Relaxed structures from a DFT study of SiI2OH adsorbed on Si-terminated hexagonal MoSi2(10-11)

They can include metastable forms and reference structures, such as a clean host or a free molecule. Learned potentials proposed many of the starting structures, and made any amorphous part.

A slab (HI2Mo18OSi43), relaxed in rev-vdW-DF2 with the first 27 atoms held:
65
Lattice="10.3614 0 0 -1.1248 10.3002 0 0 0 22.5" pbc="T T F"
Si 4.466 0.665 6
Si 9.451 2.389 6.018
Si 7.545 4.098 6
Si 2.169 5.822 6.018
Si 0.262 7.532 6
Si 5.248 9.255 6.018
Si 1.502 1.751 6.596
Si 4.58 5.184 6.596
Si 7.659 8.617 6.596
Si 7.383 1.099 7.139
Mo 5.476 2.832 7.148
Si 0.1 4.532 7.139
Mo 8.555 6.265 7.148
Si 3.179 7.965 7.139
Mo 1.273 9.699 7.148
Mo 9.818 0.487 7.717
Mo 2.536 3.92 7.717
Mo 5.614 7.354 7.717
Si 3.408 1.566 8.296
Mo 8.417 3.292 8.287
Si 6.487 4.999 8.296
Mo 1.134 6.726 8.287
Si -0.796 8.433 8.296
Mo 4.213 10.159 8.287
Si 0.491 2.657 8.839
Si 3.57 6.09 8.839
Si 6.649 9.524 8.839
Si 1.398 0.367 9.371
Si 6.369 2.105 9.431
Si 4.452 3.812 9.361
Si 9.439 5.528 9.431
Si 7.551 7.23 9.375
Si 2.167 8.967 9.424
Si 8.79 1.461 10.036
Si 1.491 4.916 10.084
Si 4.575 8.333 10.071
Mo 2.362 2.555 10.477
Mo 5.424 5.973 10.477
Mo 8.511 9.415 10.481
Si 4.275 0.832 10.592
Si 7.352 4.247 10.649
Si 0.07 7.697 10.576
Mo 6.718 0.185 11.129
Mo 9.808 3.614 11.17
Mo 2.501 7.073 11.187
Mo 8.341 6.477 11.616
Mo 1.062 9.912 11.61
Mo 5.258 3.034 11.67
Si 0.296 1.263 11.812
Si 3.398 4.728 11.846
Si 6.466 8.134 11.856
Si 0.376 5.854 12.232
Si 3.486 9.282 12.232
Si 7.725 2.314 12.289
Si 3.05 1.687 12.83
Si 1.513 3.506 12.817
Si 6.277 5.249 12.834
Si 4.555 6.917 12.825
Si 9.414 8.58 12.829
Si 7.652 10.251 12.818
Si 5.593 2.491 14.051
O 7.442 2.591 14.13
H 7.972 2.081 14.781
I 5.434 0.12 15.14
I 4.969 3.849 16.055

A slab (HI2Mo18OSi43), relaxed in rev-vdW-DF2 with the first 27 atoms held:
65
Lattice="10.3614 0 0 -1.1248 10.3002 0 0 0 22.5" pbc="T T F"
Si 4.466 0.665 6
Si 9.451 2.389 6.018
Si 7.545 4.098 6
Si 2.169 5.822 6.018
Si 0.262 7.532 6
Si 5.248 9.255 6.018
Si 1.502 1.751 6.596
Si 4.58 5.184 6.596
Si 7.659 8.617 6.596
Si 7.383 1.099 7.139
Mo 5.476 2.832 7.148
Si 0.1 4.532 7.139
Mo 8.555 6.265 7.148
Si 3.179 7.965 7.139
Mo 1.273 9.699 7.148
Mo 9.818 0.487 7.717
Mo 2.536 3.92 7.717
Mo 5.614 7.354 7.717
Si 3.408 1.566 8.296
Mo 8.417 3.292 8.287
Si 6.487 4.999 8.296
Mo 1.134 6.726 8.287
Si -0.796 8.433 8.296
Mo 4.213 10.159 8.287
Si 0.491 2.657 8.839
Si 3.57 6.09 8.839
Si 6.649 9.524 8.839
Si 1.387 0.365 9.365
Si 6.375 2.104 9.416
Si 4.477 3.804 9.359
Si 9.421 5.548 9.42
Si 7.538 7.232 9.395
Si 2.16 8.965 9.419
Si 1.453 4.907 10.011
Si 8.772 1.474 10.077
Si 4.566 8.335 10.082
Mo 2.344 2.559 10.491
Mo 5.44 5.965 10.541
Mo 8.501 9.422 10.473
Si 4.272 0.812 10.551
Si 0.067 7.702 10.587
Si 7.342 4.271 10.695
Mo 9.808 3.632 11.103
Mo 2.497 7.071 11.137
Mo 6.704 0.182 11.177
Mo 5.205 3.003 11.585
Mo 8.423 6.513 11.645
Mo 1.051 9.928 11.601
Si 0.285 1.273 11.837
Si 3.234 4.69 11.758
Si 6.473 8.119 11.831
Si 0.46 5.798 12.188
Si 3.436 9.318 12.246
Si 7.628 2.356 12.277
Si 3.214 1.687 12.81
Si 1.451 3.427 12.846
Si 4.474 7.014 12.817
Si -0.946 8.663 12.815
Si 7.623 10.283 12.835
Si 5.326 4.88 13.081
I 7.744 5.665 14.348
Si 8.068 2.961 14.507
H -0.051 2.808 14.758
O 9.489 2.779 15.3
I 6.354 2.316 16.154
